Relaxed structures from a DFT study of Al(C2H5)3F adsorbed on Al-terminated Al3Ti(110)

They can include metastable forms and reference structures, such as a clean host or a free molecule. Learned potentials proposed many of the starting structures, and made any amorphous part.

A slab (Al67C6FH15Ti18), relaxed in rev-vdW-DF2 with the first 48 atoms held:
107
Lattice="10.842 0 0 -2.7105 12.9145 0 0 0 27.5" pbc="T T F"
Al 1.355 2.152 6
Al 4.066 2.152 6
Al 6.776 2.152 6
Al 9.487 2.152 6
Al -1.355 6.457 6
Al 1.355 6.457 6
Al 4.066 6.457 6
Al 6.776 6.457 6
Al -1.355 10.762 6
Al 1.355 10.762 6
Al 4.066 10.762 6
Al 6.776 10.762 6
Al 0 0 7.355
Ti 2.711 0 7.355
Al 5.421 0 7.355
Ti 8.132 0 7.355
Ti 0 4.305 7.355
Al 2.71 4.305 7.355
Ti 5.421 4.305 7.355
Al 8.132 4.305 7.355
Al 0 8.61 7.355
Ti 2.711 8.61 7.355
Al 5.421 8.61 7.355
Ti 8.131 8.61 7.355
Al 1.355 2.152 8.71
Al 4.066 2.152 8.71
Al 6.776 2.152 8.71
Al 9.487 2.152 8.71
Al -1.355 6.457 8.71
Al 1.355 6.457 8.71
Al 4.066 6.457 8.71
Al 6.776 6.457 8.71
Al -1.355 10.762 8.71
Al 1.355 10.762 8.71
Al 4.066 10.762 8.71
Al 6.776 10.762 8.71
Ti 0 0 10.066
Al 2.711 0 10.066
Ti 5.421 0 10.066
Al 8.132 0 10.066
Al 0 4.305 10.066
Ti 2.71 4.305 10.066
Al 5.421 4.305 10.066
Ti 8.132 4.305 10.066
Ti 0 8.61 10.066
Al 2.711 8.61 10.066
Ti 5.421 8.61 10.066
Al 8.131 8.61 10.066
Al 1.352 2.152 11.378
Al 4.061 2.154 11.422
Al 6.78 2.152 11.393
Al 9.489 2.151 11.389
Al -1.352 6.459 11.41
Al 1.355 6.458 11.41
Al 4.067 6.454 11.408
Al 6.777 6.456 11.411
Al -1.354 10.761 11.41
Al 1.355 10.766 11.406
Al 4.065 10.764 11.409
Al 6.772 10.758 11.409
Ti 2.7 0.008 12.766
Ti 8.137 0.004 12.762
Ti 0.002 4.305 12.767
Ti 5.426 4.292 12.763
Ti 2.711 8.615 12.789
Ti 8.132 8.608 12.786
Al 8.128 12.893 12.948
Al 5.416 0.057 12.999
Al 2.719 4.28 12.979
Al 8.134 4.303 12.969
Al 0 8.611 12.971
Al 5.422 8.61 12.976
Al 1.328 2.133 14.007
Al 9.505 2.141 14.024
Al 6.818 2.173 14.104
Al 4.074 6.44 14.062
Al 6.772 6.446 14.064
Al -1.353 6.457 14.067
Al 1.358 6.457 14.065
Al -1.352 10.77 14.066
Al 1.351 10.779 14.058
Al 4.069 10.777 14.06
Al 6.773 10.77 14.066
Al 4.039 2.166 14.221
H 6.545 1.272 16.027
F 3.969 2.171 16.047
H 6.635 3.118 16.09
H 1.619 12.169 16.585
H 8.938 2.006 16.705
C 6.726 2.17 16.67
H 3.961 5.022 16.742
H 5.633 5.23 17.282
H 3.243 12.077 17.288
C 8.064 2.064 17.387
C 2.169 12.107 17.543
C 4.597 5.101 17.643
Al 4.947 2.154 17.661
H 8.1 1.164 18.021
H 8.229 2.936 18.038
H 1.92 11.129 17.989
H 4.316 6.039 18.152
C 4.538 0.384 18.453
C 4.453 3.859 18.537
H 3.466 0.347 18.721
H 3.412 3.787 18.904
H 5.074 0.278 19.414
H 5.066 3.988 19.448

A slab (Al67C6FH15Ti18), relaxed in rev-vdW-DF2 with the first 48 atoms held:
107
Lattice="10.842 0 0 -2.7105 12.9145 0 0 0 27.5" pbc="T T F"
Al 1.355 2.152 6
Al 4.066 2.152 6
Al 6.776 2.152 6
Al 9.487 2.152 6
Al -1.355 6.457 6
Al 1.355 6.457 6
Al 4.066 6.457 6
Al 6.776 6.457 6
Al -1.355 10.762 6
Al 1.355 10.762 6
Al 4.066 10.762 6
Al 6.776 10.762 6
Al 0 0 7.355
Ti 2.711 0 7.355
Al 5.421 0 7.355
Ti 8.132 0 7.355
Ti 0 4.305 7.355
Al 2.71 4.305 7.355
Ti 5.421 4.305 7.355
Al 8.132 4.305 7.355
Al 0 8.61 7.355
Ti 2.711 8.61 7.355
Al 5.421 8.61 7.355
Ti 8.131 8.61 7.355
Al 1.355 2.152 8.71
Al 4.066 2.152 8.71
Al 6.776 2.152 8.71
Al 9.487 2.152 8.71
Al -1.355 6.457 8.71
Al 1.355 6.457 8.71
Al 4.066 6.457 8.71
Al 6.776 6.457 8.71
Al -1.355 10.762 8.71
Al 1.355 10.762 8.71
Al 4.066 10.762 8.71
Al 6.776 10.762 8.71
Ti 0 0 10.066
Al 2.711 0 10.066
Ti 5.421 0 10.066
Al 8.132 0 10.066
Al 0 4.305 10.066
Ti 2.71 4.305 10.066
Al 5.421 4.305 10.066
Ti 8.132 4.305 10.066
Ti 0 8.61 10.066
Al 2.711 8.61 10.066
Ti 5.421 8.61 10.066
Al 8.131 8.61 10.066
Al 1.352 2.15 11.41
Al 4.066 2.154 11.411
Al 6.775 2.155 11.408
Al 9.487 2.152 11.41
Al -1.352 6.458 11.378
Al 1.353 6.459 11.389
Al 4.062 6.458 11.394
Al 6.781 6.456 11.422
Al -1.357 10.764 11.41
Al 1.359 10.766 11.41
Al 4.066 10.76 11.409
Al 6.777 10.758 11.406
Ti 2.71 0.002 12.786
Ti -0.002 4.304 12.767
Ti 5.416 4.317 12.762
Ti 2.705 8.605 12.763
Ti 8.142 8.601 12.766
Ti 5.421 12.909 12.789
Al 0.004 8.631 12.948
Al 5.42 0 12.976
Al 2.708 4.306 12.968
Al 8.123 4.329 12.979
Al 5.426 8.552 13
Al -2.71 12.913 12.971
Al -1.328 6.476 14.007
Al 1.337 6.468 14.024
Al 1.354 2.153 14.067
Al 4.07 2.164 14.063
Al 6.768 2.169 14.062
Al 9.484 2.153 14.065
Al 4.024 6.436 14.105
Al 4.063 10.747 14.061
Al 6.78 10.745 14.058
Al -1.358 10.754 14.066
Al 1.359 10.755 14.066
Al 6.804 6.444 14.221
F 6.875 6.438 16.046
H 4.294 7.328 16.032
H 4.211 5.481 16.087
H 6.519 9.351 16.595
H 6.902 3.584 16.739
C 4.118 6.426 16.672
H 1.905 6.581 16.71
H 5.231 3.366 17.277
H 4.89 9.439 17.288
C 2.781 6.524 17.391
C 5.962 9.409 17.55
C 6.266 3.501 17.639
Al 5.897 6.447 17.661
H 2.621 5.649 18.039
H 2.742 7.421 18.028
H 6.206 10.387 18.001
H 6.552 2.564 18.148
C 6.401 4.743 18.534
C 6.299 8.216 18.459
H 7.369 8.254 18.735
H 7.441 4.821 18.902
H 5.788 4.609 19.445
H 5.756 8.319 19.416

A slab (Al67C6FH15Ti18), relaxed in rev-vdW-DF2 with the first 48 atoms held:
107
Lattice="10.842 0 0 -2.7105 12.9145 0 0 0 27.5" pbc="T T F"
Al 1.355 2.152 6
Al 4.066 2.152 6
Al 6.776 2.152 6
Al 9.487 2.152 6
Al -1.355 6.457 6
Al 1.355 6.457 6
Al 4.066 6.457 6
Al 6.776 6.457 6
Al -1.355 10.762 6
Al 1.355 10.762 6
Al 4.066 10.762 6
Al 6.776 10.762 6
Al 0 0 7.355
Ti 2.711 0 7.355
Al 5.421 0 7.355
Ti 8.132 0 7.355
Ti 0 4.305 7.355
Al 2.71 4.305 7.355
Ti 5.421 4.305 7.355
Al 8.132 4.305 7.355
Al 0 8.61 7.355
Ti 2.711 8.61 7.355
Al 5.421 8.61 7.355
Ti 8.131 8.61 7.355
Al 1.355 2.152 8.71
Al 4.066 2.152 8.71
Al 6.776 2.152 8.71
Al 9.487 2.152 8.71
Al -1.355 6.457 8.71
Al 1.355 6.457 8.71
Al 4.066 6.457 8.71
Al 6.776 6.457 8.71
Al -1.355 10.762 8.71
Al 1.355 10.762 8.71
Al 4.066 10.762 8.71
Al 6.776 10.762 8.71
Ti 0 0 10.066
Al 2.711 0 10.066
Ti 5.421 0 10.066
Al 8.132 0 10.066
Al 0 4.305 10.066
Ti 2.71 4.305 10.066
Al 5.421 4.305 10.066
Ti 8.132 4.305 10.066
Ti 0 8.61 10.066
Al 2.711 8.61 10.066
Ti 5.421 8.61 10.066
Al 8.131 8.61 10.066
Al 1.358 2.154 11.411
Al 4.065 2.153 11.409
Al 6.778 2.15 11.412
Al 9.486 2.151 11.412
Al 1.356 6.456 11.41
Al 4.065 6.46 11.411
Al 6.775 6.459 11.412
Al 9.483 6.453 11.409
Al -1.353 10.76 11.389
Al 1.352 10.762 11.377
Al 4.061 10.764 11.414
Al 6.78 10.762 11.392
Ti 2.711 0 12.766
Ti 0 4.302 12.787
Ti 5.421 4.307 12.791
Ti 2.7 8.618 12.766
Ti 8.137 8.614 12.764
Ti 5.424 12.903 12.76
Al -0.005 8.588 12.949
Al 2.71 4.308 12.972
Al 8.131 4.302 12.976
Al 5.416 8.663 12.999
Al -2.709 12.911 12.964
Al 2.716 12.894 12.971
Al 1.325 10.745 14.005
Al -1.338 10.75 14.026
Al 6.784 2.132 14.07
Al 9.481 2.138 14.067
Al 1.356 2.15 14.068
Al 4.067 2.15 14.068
Al 1.357 6.465 14.067
Al 4.061 6.476 14.066
Al 6.777 6.47 14.065
Al 9.482 6.463 14.066
Al 6.82 10.777 14.104
Al 4.039 10.777 14.192
F 3.964 10.81 16.004
H 6.7 11.812 16.006
H 6.494 9.974 16.087
H 5.347 0.204 16.725
H -1.924 10.609 16.739
C 6.723 10.908 16.66
H 4.078 8.173 16.972
H 7.736 0.755 17.415
C 8.045 10.78 17.402
H 5.72 8.068 17.63
Al 4.923 11.118 17.596
C 5.627 0.38 17.779
C 4.661 8.204 17.91
C 7.115 0.07 18.027
H 5.362 1.426 18.012
H 8.259 11.692 17.98
H 8.017 9.938 18.11
H 2.259 12.654 18.39
H 4.371 7.315 18.496
C 4.436 9.526 18.668
H 3.376 9.598 18.976
H 7.37 0.311 19.075
H 5.008 9.511 19.614

A slab (Al67C6FH15Ti18), relaxed in rev-vdW-DF2 with the first 48 atoms held:
107
Lattice="10.842 0 0 -2.7105 12.9145 0 0 0 27.5" pbc="T T F"
Al 1.355 2.152 6
Al 4.066 2.152 6
Al 6.776 2.152 6
Al 9.487 2.152 6
Al -1.355 6.457 6
Al 1.355 6.457 6
Al 4.066 6.457 6
Al 6.776 6.457 6
Al -1.355 10.762 6
Al 1.355 10.762 6
Al 4.066 10.762 6
Al 6.776 10.762 6
Al 0 0 7.355
Ti 2.711 0 7.355
Al 5.421 0 7.355
Ti 8.132 0 7.355
Ti 0 4.305 7.355
Al 2.71 4.305 7.355
Ti 5.421 4.305 7.355
Al 8.132 4.305 7.355
Al 0 8.61 7.355
Ti 2.711 8.61 7.355
Al 5.421 8.61 7.355
Ti 8.131 8.61 7.355
Al 1.355 2.152 8.71
Al 4.066 2.152 8.71
Al 6.776 2.152 8.71
Al 9.487 2.152 8.71
Al -1.355 6.457 8.71
Al 1.355 6.457 8.71
Al 4.066 6.457 8.71
Al 6.776 6.457 8.71
Al -1.355 10.762 8.71
Al 1.355 10.762 8.71
Al 4.066 10.762 8.71
Al 6.776 10.762 8.71
Ti 0 0 10.066
Al 2.711 0 10.066
Ti 5.421 0 10.066
Al 8.132 0 10.066
Al 0 4.305 10.066
Ti 2.71 4.305 10.066
Al 5.421 4.305 10.066
Ti 8.132 4.305 10.066
Ti 0 8.61 10.066
Al 2.711 8.61 10.066
Ti 5.421 8.61 10.066
Al 8.131 8.61 10.066
Al 1.352 2.152 11.378
Al 4.061 2.154 11.422
Al 6.779 2.152 11.393
Al 9.489 2.151 11.389
Al -1.352 6.459 11.41
Al 1.355 6.458 11.41
Al 4.067 6.454 11.408
Al 6.776 6.456 11.411
Al -1.354 10.761 11.41
Al 1.355 10.766 11.406
Al 4.065 10.764 11.409
Al 6.772 10.759 11.41
Ti 2.7 0.008 12.766
Ti 8.137 0.004 12.763
Ti 0.003 4.305 12.767
Ti 5.426 4.293 12.762
Ti 2.711 8.615 12.789
Ti 8.132 8.608 12.786
Al 8.128 12.894 12.948
Al 5.416 0.058 13
Al 2.719 4.281 12.979
Al 8.135 4.304 12.968
Al 0 8.612 12.971
Al 5.422 8.61 12.976
Al 1.328 2.133 14.007
Al 9.505 2.142 14.024
Al 6.819 2.175 14.104
Al 4.074 6.441 14.061
Al 6.772 6.446 14.063
Al -1.353 6.457 14.067
Al 1.358 6.457 14.065
Al -1.352 10.77 14.066
Al 1.352 10.779 14.058
Al 4.069 10.777 14.061
Al 6.773 10.77 14.066
Al 4.039 2.165 14.221
H 6.556 1.287 16.034
F 3.969 2.168 16.046
H 6.625 3.134 16.082
H 1.65 12.173 16.593
H 8.941 2.054 16.705
C 6.727 2.192 16.669
H 3.938 5.02 16.728
H 5.606 5.247 17.271
H 3.273 12.096 17.302
C 8.066 2.108 17.387
C 4.571 5.109 17.63
C 2.197 12.118 17.553
Al 4.949 2.165 17.661
H 8.114 1.215 18.029
H 8.221 2.989 18.029
H 1.956 11.139 18.002
H 4.28 6.047 18.134
C 4.554 0.395 18.459
C 4.437 3.869 18.529
H 3.482 0.349 18.725
H 3.397 3.789 18.894
H 5.09 0.297 19.421
H 5.047 4.009 19.441

A slab (Al67C6FH15Ti18), relaxed in rev-vdW-DF2 with the first 48 atoms held:
107
Lattice="10.842 0 0 -2.7105 12.9145 0 0 0 27.5" pbc="T T F"
Al 1.355 2.152 6
Al 4.066 2.152 6
Al 6.776 2.152 6
Al 9.487 2.152 6
Al -1.355 6.457 6
Al 1.355 6.457 6
Al 4.066 6.457 6
Al 6.776 6.457 6
Al -1.355 10.762 6
Al 1.355 10.762 6
Al 4.066 10.762 6
Al 6.776 10.762 6
Al 0 0 7.355
Ti 2.711 0 7.355
Al 5.421 0 7.355
Ti 8.132 0 7.355
Ti 0 4.305 7.355
Al 2.71 4.305 7.355
Ti 5.421 4.305 7.355
Al 8.132 4.305 7.355
Al 0 8.61 7.355
Ti 2.711 8.61 7.355
Al 5.421 8.61 7.355
Ti 8.131 8.61 7.355
Al 1.355 2.152 8.71
Al 4.066 2.152 8.71
Al 6.776 2.152 8.71
Al 9.487 2.152 8.71
Al -1.355 6.457 8.71
Al 1.355 6.457 8.71
Al 4.066 6.457 8.71
Al 6.776 6.457 8.71
Al -1.355 10.762 8.71
Al 1.355 10.762 8.71
Al 4.066 10.762 8.71
Al 6.776 10.762 8.71
Ti 0 0 10.066
Al 2.711 0 10.066
Ti 5.421 0 10.066
Al 8.132 0 10.066
Al 0 4.305 10.066
Ti 2.71 4.305 10.066
Al 5.421 4.305 10.066
Ti 8.132 4.305 10.066
Ti 0 8.61 10.066
Al 2.711 8.61 10.066
Ti 5.421 8.61 10.066
Al 8.131 8.61 10.066
Al 6.778 2.15 11.412
Al 1.358 2.154 11.411
Al 4.066 2.153 11.409
Al 9.486 2.151 11.412
Al 1.357 6.455 11.41
Al 4.065 6.46 11.412
Al 6.776 6.459 11.412
Al 9.483 6.453 11.409
Al -1.353 10.76 11.389
Al 1.352 10.762 11.377
Al 4.061 10.763 11.414
Al 6.78 10.762 11.392
Ti 2.712 0 12.766
Ti 0 4.302 12.787
Ti 5.421 4.307 12.791
Ti 2.7 8.618 12.765
Ti 8.137 8.613 12.764
Ti 5.425 12.903 12.76
Al -0.004 8.587 12.949
Al 2.71 4.307 12.972
Al 8.131 4.301 12.976
Al 5.417 8.662 12.999
Al -2.709 12.911 12.963
Al 2.717 12.893 12.973
Al -1.337 10.75 14.025
Al 1.325 10.745 14.005
Al 1.356 2.15 14.068
Al 4.067 2.15 14.068
Al 6.785 2.131 14.07
Al 9.482 2.138 14.067
Al 1.358 6.464 14.067
Al 4.062 6.475 14.067
Al 6.777 6.469 14.066
Al 9.482 6.462 14.066
Al 6.821 10.777 14.104
Al 4.039 10.773 14.193
F 3.964 10.789 16.004
H 6.703 11.828 15.995
H 6.496 9.991 16.091
H 5.277 0.154 16.731
H -1.923 10.622 16.744
C 6.724 10.929 16.656
H 4.082 8.181 17.052
H 7.685 0.773 17.289
C 8.045 10.806 17.402
Al 4.923 11.148 17.587
H 5.735 8.109 17.688
C 5.599 0.384 17.762
C 7.102 0.109 17.959
H 5.326 1.436 17.956
C 4.678 8.243 17.98
H 8.263 11.726 17.966
H 8.012 9.974 18.123
H 2.269 12.678 18.43
H 4.407 7.368 18.594
C 4.452 9.583 18.705
H 7.397 0.402 18.982
H 3.395 9.658 19.021
H 5.032 9.597 19.646
